Relaxed surfaces of ZnNi5In2N2 (I4/mmm)

Miller indices refer to the conventional cell with roughly a = 5.4 Å, c = 7.8 Å. A slab's termination, or an adsorbate's site, needn't be the most stable one. Unless it was free, the lattice is the bulk crystal's, which may come from another functional.

A (101) slab (6 In, 6 N, 15 Ni and 3 Zn atoms), relaxed in r2SCAN with the first 10 atoms held:
30
Lattice="5.4941 0 0 -2.747 4.7935 0 0 0 26.6708" pbc="T T F"
N 2.747 3.327 11.672
Ni 0 0.071 12.747
In 2.747 0.071 12.747
Ni -1.374 2.467 12.747
Ni 1.374 2.467 12.747
N 0 1.608 13.822
Ni 1.374 0.893 14.998
Ni 4.121 0.893 14.998
Zn 0 3.29 14.998
In 2.747 3.29 14.998
In 2.747 4.56 6.041
N 0 1.399 7.517
Ni 0 2.935 8.516
Ni 1.355 0.721 8.576
Ni 4.139 0.721 8.576
Zn 2.747 2.847 8.705
N 0 4.587 9.378
Ni -1.374 3.932 10.548
Ni 1.374 3.932 10.548
In 0 1.553 10.655
N 2.747 0.211 16.182
Ni 2.747 1.75 17.24
Ni -1.374 4.109 17.16
Ni 1.374 4.109 17.16
In 0 1.647 17.319
N 2.747 3.34 18.259
Ni -1.39 2.621 19.273
Ni 1.39 2.621 19.273
In 2.747 0.145 19.713
Zn 0 0.645 20.003

A (213) slab (12 In, 12 N, 30 Ni and 6 Zn atoms), relaxed in r2SCAN with the first 24 atoms held:
60
Lattice="5.5248 0 0 2.7317 11.9775 0 0 0 25.0912" pbc="T T F"
Ni 2.762 3.78 10.754
Ni 5.525 3.78 10.754
Ni 4.128 9.769 10.754
In 6.891 9.769 10.754
N 4.191 11.645 11.262
Ni 1.397 1.572 11.65
In 4.159 1.572 11.65
Ni 2.762 7.56 11.65
Zn 5.525 7.56 11.65
N 1.334 3.476 12.037
Ni 1.397 5.352 12.546
In 4.159 5.352 12.546
Ni 2.762 11.341 12.546
Ni 5.525 11.341 12.546
N 6.984 7.227 13.054
Zn 2.793 3.143 13.442
Ni 5.556 3.143 13.442
In 4.159 9.132 13.442
Ni 6.921 9.132 13.442
N 6.858 11.036 13.829
In 1.427 0.935 14.337
Ni 4.19 0.935 14.337
Ni 2.793 6.923 14.337
Ni 5.556 6.923 14.337
In 0.813 2.541 6.466
Ni 2.375 0.731 7.609
Ni 5.376 0.535 7.661
N 6.807 8.718 7.87
In 3.941 10.449 8.016
Zn 2.542 4.018 8.122
Ni 6.65 10.45 8.283
Ni 5.659 4.173 8.352
N 3.856 0.406 8.557
Ni 4.08 2.232 8.965
Ni 2.639 8.396 9
Ni 5.455 8.416 9.023
Zn 1.124 1.99 9.276
N 4.14 4.123 9.431
In 6.9 6.099 9.465
Ni 4.156 6.003 9.881
Ni 2.75 0.035 10.005
N 4.016 7.88 10.201
N 4.373 2.801 14.873
Ni 4.194 4.759 15.093
Ni 5.687 10.619 15.211
In 1.331 4.774 15.285
N 4.167 6.655 15.584
Ni 2.877 2.552 15.949
Ni 4.127 8.524 16.001
Ni 5.628 2.281 16.16
Zn 7.906 10.599 16.202
In 6.789 8.209 16.449
N 4.326 10.33 16.433
Ni 1.472 0.147 16.779
Ni 2.929 6.122 16.82
N 1.607 1.919 17.203
Ni 1.585 3.704 17.609
In 4.007 0.645 17.769
In 4.275 4.102 17.862
Zn 6.385 5.935 18.032

A (310) slab (14 In, 14 N, 35 Ni and 7 Zn atoms), relaxed in r2SCAN with the first 26 atoms held:
70
Lattice="7.8566 0 0 -3.9283 8.6869 0 0 0 26.5016" pbc="T T F"
Ni 0 3.475 11.513
N 1.876 3.475 11.513
Zn 3.928 3.475 11.513
N 5.981 3.475 11.513
Ni -1.964 7.818 11.513
Ni 1.964 7.818 11.513
In 0 0.869 12.382
In 3.928 0.869 12.382
Ni -1.964 5.212 12.382
Ni 1.964 5.212 12.382
Ni 1.964 2.606 13.251
Ni 5.892 2.606 13.251
N -2.053 6.95 13.251
Zn 0 6.95 13.251
N 2.053 6.95 13.251
Ni 3.928 6.95 13.251
Ni 1.964 0 14.12
Ni 5.892 0 14.12
In 0 4.343 14.12
In 3.928 4.343 14.12
Zn 0 1.737 14.988
N 2.053 1.737 14.988
Ni 3.928 1.737 14.988
N 5.804 1.737 14.988
Ni -1.964 6.081 14.988
Ni 1.964 6.081 14.988
In -0.023 7.9 7.142
Zn -0.31 4.961 7.457
In -0.156 2.221 7.642
Ni 1.827 3.751 7.689
In 4.122 2.559 7.936
Zn 3.93 8.156 8.001
Ni 5.809 0.734 8.287
Ni 2.01 1.006 8.333
Ni 3.986 5.16 8.302
N -2.031 5.344 8.261
N 2.174 5.38 8.288
Ni -2.046 7.078 8.994
Ni 1.978 7.016 9.052
Ni 3.904 0.028 9.862
N 5.769 0.039 9.927
N 2.046 0.086 9.878
Ni 5.806 4.396 9.873
Ni 2.051 4.608 9.992
In -0.066 6.043 10.511
In 3.966 6.273 10.686
Ni 1.948 1.716 10.811
Ni 5.891 1.725 10.753
Ni 5.893 3.522 15.692
Ni 1.991 3.504 15.759
In 3.943 7.637 15.827
In -0.024 7.805 16.005
Ni 5.937 0.689 16.542
Ni 1.964 0.821 16.641
N -1.833 5.161 16.658
N 1.861 5.194 16.654
Ni 0.015 5.067 16.751
Zn 3.944 2.703 17.19
Ni -2.013 6.878 17.453
Ni 1.99 6.902 17.481
Ni 5.733 4.118 18.112
Ni -0.001 0.155 18.168
Ni 2.169 4.28 18.176
N 2.109 8.581 18.232
N -2.087 8.568 18.268
In 0.118 2.809 18.553
Ni 5.633 1.554 18.805
Zn 3.458 0.608 18.909
In 3.974 5.965 18.936
In 3.886 3.177 19.848

A (103) slab (10 In, 10 N, 25 Ni and 5 Zn atoms), relaxed in r2SCAN with the first 20 atoms held:
50
Lattice="5.4941 0 0 -2.747 9.1295 0 0 0 26.6711" pbc="T T F"
N 2.747 5.053 11.387
Ni 1.374 3.775 11.898
Ni 4.121 3.775 11.898
Zn 0 8.34 11.898
In 2.747 8.34 11.898
N 0 2.497 12.409
Ni 1.374 1.296 13.08
Ni 4.121 1.296 13.08
In 0 5.86 13.08
Ni 2.747 5.86 13.08
N 2.747 0.094 13.751
Zn 0 3.381 14.262
In 2.747 3.381 14.262
Ni -1.374 7.945 14.262
Ni 1.374 7.945 14.262
N 2.747 6.667 14.773
In 0 0.901 15.444
Ni 2.747 0.901 15.444
Ni -1.374 5.466 15.444
Ni 1.374 5.466 15.444
Zn 0 0.042 7.04
In 0 9.018 7.133
Zn 2.747 3.671 8.016
In 2.747 6.428 8.153
Ni 1.373 1.743 8.531
Ni 4.122 1.743 8.531
Ni 0 6.512 8.472
N 0 0.635 9.152
In 0 3.999 9.181
Ni -1.35 8.549 9.66
Ni 1.35 8.549 9.66
N 0 7.287 10.061
In 2.747 1.842 10.676
Ni 0 1.659 10.75
Ni -1.362 6.155 10.782
Ni 1.362 6.155 10.782
N 0 4.254 16.239
Ni 1.428 2.987 16.577
Ni 4.066 2.987 16.577
Zn 2.747 7.511 16.581
In 0 7.627 16.553
N 2.747 1.707 17.162
Ni 1.355 0.498 17.651
Ni 4.139 0.498 17.651
Ni 0 5.33 17.81
In 2.747 4.889 17.998
N 2.747 8.614 18.486
Ni -1.531 7.211 18.69
Ni 1.531 7.211 18.69
N 0 6.531 19.141
